Relaxed structures: I4/mmm In(110) on Pnnm Zr2Se(100)

11 cells of In(110) on 2 of Zr2Se(100), with [3-31] along [001]; the film is strained by −0.8% and −4.9% in the plane and +6.3% along its normal. The learned potential PET-MAD placed the film on the substrate, for up to three pairs of terminations. DFT then relaxed up to 6 Å on each side of the interface, with the rest of the substrate held and the rest of the film rigid, and the same atoms of each slab alone.

The interface (In55Se24Zr48), relaxed in r2SCAN+rVV10:
127
Lattice="-7.2359 0 0 -3.618 -15.8186 0 0 0 38.4" pbc="T T F"
Se -5.428 -6.707 7.102
Se -1.81 -6.707 7.102
Se -9.046 -10.34 7.902
Se -5.428 -10.34 7.902
Zr -7.237 -4.875 7.973
Zr -3.619 -4.875 7.973
Zr -7.237 -8.323 8.458
Zr -3.619 -8.323 8.458
Zr -7.241 -1.181 8.89
Zr -3.623 -1.181 8.89
Zr -9.046 -14.548 9.246
Zr -5.428 -14.548 9.246
Se -5.429 -3.284 9.249
Se -1.811 -3.284 9.249
Zr -7.237 -11.819 9.333
Zr -3.619 -11.819 9.333
Zr -5.428 -6.189 9.924
Zr -1.81 -6.189 9.924
Zr -9.048 -9.669 10.68
Zr -5.43 -9.669 10.68
Se -9.046 -12.539 11.245
Se -5.428 -12.539 11.245
Zr -7.24 -3.909 11.291
Zr -3.622 -3.909 11.291
Zr -5.427 -1.26 11.326
Zr -1.809 -1.26 11.326
Zr -7.235 -14.601 11.771
Zr -3.617 -14.601 11.771
Zr -7.239 -7.528 12.159
Zr -3.622 -7.528 12.159
Se -5.43 -5.502 12.603
Se -1.812 -5.502 12.603
Zr -7.236 -11.129 12.808
Zr -3.618 -11.129 12.808
Se -7.236 -1.264 13.383
Se -3.618 -1.264 13.383
Se -9.045 -9.173 13.484
Se -5.427 -9.173 13.484
Zr -5.427 -3.22 14.059
Zr -1.809 -3.22 14.059
Se -7.236 -13.431 14.231
Se -3.618 -13.432 14.232
Zr -9.045 -15.434 14.654
Zr -5.427 -15.433 14.655
Zr -5.421 -6.705 15.075
Zr -1.817 -6.711 15.088
Zr -9.047 -11.825 15.573
Zr -5.426 -11.827 15.577
Zr -7.246 -9.193 15.572
Zr -3.615 -9.191 15.575
Se -7.241 -4.627 15.604
Se -3.609 -4.625 15.608
Zr -7.241 -1.729 16.144
Zr -3.608 -1.729 16.136
Zr -7.24 -14.074 16.926
Zr -3.614 -14.075 16.925
Se -7.242 -11.264 17.528
Se -3.612 -11.262 17.538
Zr -5.422 -3.911 17.512
Zr -7.187 -6.677 17.637
Zr -1.809 -3.929 17.555
Zr -3.674 -6.636 17.699
Zr -9.05 -9.252 18.308
Zr -5.42 -9.316 18.276
Zr -5.423 -0.382 18.341
Zr -1.806 -0.377 18.389
Se -7.221 -2.369 18.901
Se -3.608 -2.39 18.892
Zr -9.047 -12.682 19.105
Zr -5.429 -12.665 19.137
Se -7.248 -14.65 19.709
Se -3.599 -14.642 19.717
In -1.703 -5.783 19.913
In -5.606 -5.383 20.08
In -7.023 -7.984 20.562
In -3.828 -7.995 20.564
In -7.367 -10.811 20.71
In -3.563 -10.896 20.806
In -4.521 -2.232 21.841
In -7.647 -3.726 21.905
In -1.637 -0.785 21.9
In -3.463 -5.288 22.233
In -5.674 -12.787 22.311
In -8.987 -12.91 22.573
In -9.05 -8.547 22.851
In -5.442 -7.737 23.352
In -7.463 -15.274 23.845
In -6.822 -10.474 23.897
In -3.577 -10.726 24.01
In -6.531 -1.477 23.99
In -4.063 -14.469 24.066
In -8.509 -5.981 24.234
In -5.647 -4.657 24.19
In -2.501 -2.793 24.237
In -9.652 -15.315 26.548
In -6.691 -13.877 26.548
In -3.731 -12.439 26.548
In -8.007 -11.001 26.548
In -5.047 -9.563 26.548
In -2.087 -8.125 26.548
In -6.362 -6.687 26.548
In -3.402 -5.249 26.548
In -7.678 -3.811 26.548
In -4.718 -2.373 26.548
In -1.758 -0.935 26.548
In -4.553 -14.603 28.987
In -8.829 -13.165 28.987
In -5.869 -11.727 28.987
In -2.909 -10.289 28.987
In -7.184 -8.851 28.987
In -4.224 -7.413 28.987
In -8.5 -5.975 28.987
In -5.54 -4.537 28.987
In -2.58 -3.099 28.987
In -6.855 -1.661 28.987
In -3.895 -0.223 28.987
In -9.651 -15.316 31.435
In -6.691 -13.878 31.435
In -3.731 -12.44 31.435
In -8.007 -11.002 31.435
In -5.046 -9.564 31.435
In -2.086 -8.126 31.435
In -6.362 -6.688 31.435
In -3.402 -5.25 31.435
In -7.678 -3.812 31.435
In -4.717 -2.374 31.435
In -1.757 -0.936 31.435

The strained slab of I4/mmm In(110) alone (In55), relaxed in r2SCAN+rVV10:
55
Lattice="-7.2359 0 0 -3.618 -15.8186 0 0 0 23.04" pbc="T T F"
In -9.499 -15.231 6.569
In -6.536 -13.794 6.572
In -3.571 -12.354 6.574
In -7.847 -10.914 6.572
In -4.888 -9.481 6.572
In -1.932 -8.039 6.575
In -6.204 -6.604 6.567
In -3.243 -5.161 6.568
In -7.522 -3.727 6.574
In -4.56 -2.286 6.569
In -1.598 -0.85 6.571
In -4.396 -14.51 9.025
In -8.671 -13.076 9.022
In -5.711 -11.636 9.023
In -2.749 -10.198 9.027
In -7.025 -8.758 9.024
In -4.067 -7.319 9.022
In -8.341 -5.884 9.023
In -5.384 -4.446 9.021
In -2.425 -3.009 9.025
In -6.696 -1.568 9.024
In -3.737 -0.133 9.021
In -9.488 -15.217 11.518
In -6.528 -13.779 11.518
In -3.568 -12.341 11.518
In -7.844 -10.902 11.518
In -4.884 -9.464 11.518
In -1.924 -8.026 11.518
In -6.199 -6.588 11.518
In -3.239 -5.15 11.518
In -7.515 -3.712 11.518
In -4.555 -2.274 11.518
In -1.595 -0.836 11.518
In -4.39 -14.505 13.958
In -8.666 -13.067 13.958
In -5.706 -11.628 13.958
In -2.745 -10.19 13.958
In -7.021 -8.752 13.958
In -4.061 -7.314 13.958
In -8.337 -5.876 13.958
In -5.377 -4.438 13.958
In -2.417 -3 13.958
In -6.692 -1.562 13.958
In -3.732 -0.124 13.958
In -9.488 -15.218 16.405
In -6.528 -13.78 16.405
In -3.568 -12.342 16.405
In -7.843 -10.904 16.405
In -4.883 -9.466 16.405
In -1.923 -8.027 16.405
In -6.199 -6.589 16.405
In -3.239 -5.151 16.405
In -7.514 -3.713 16.405
In -4.554 -2.275 16.405
In -1.594 -0.837 16.405
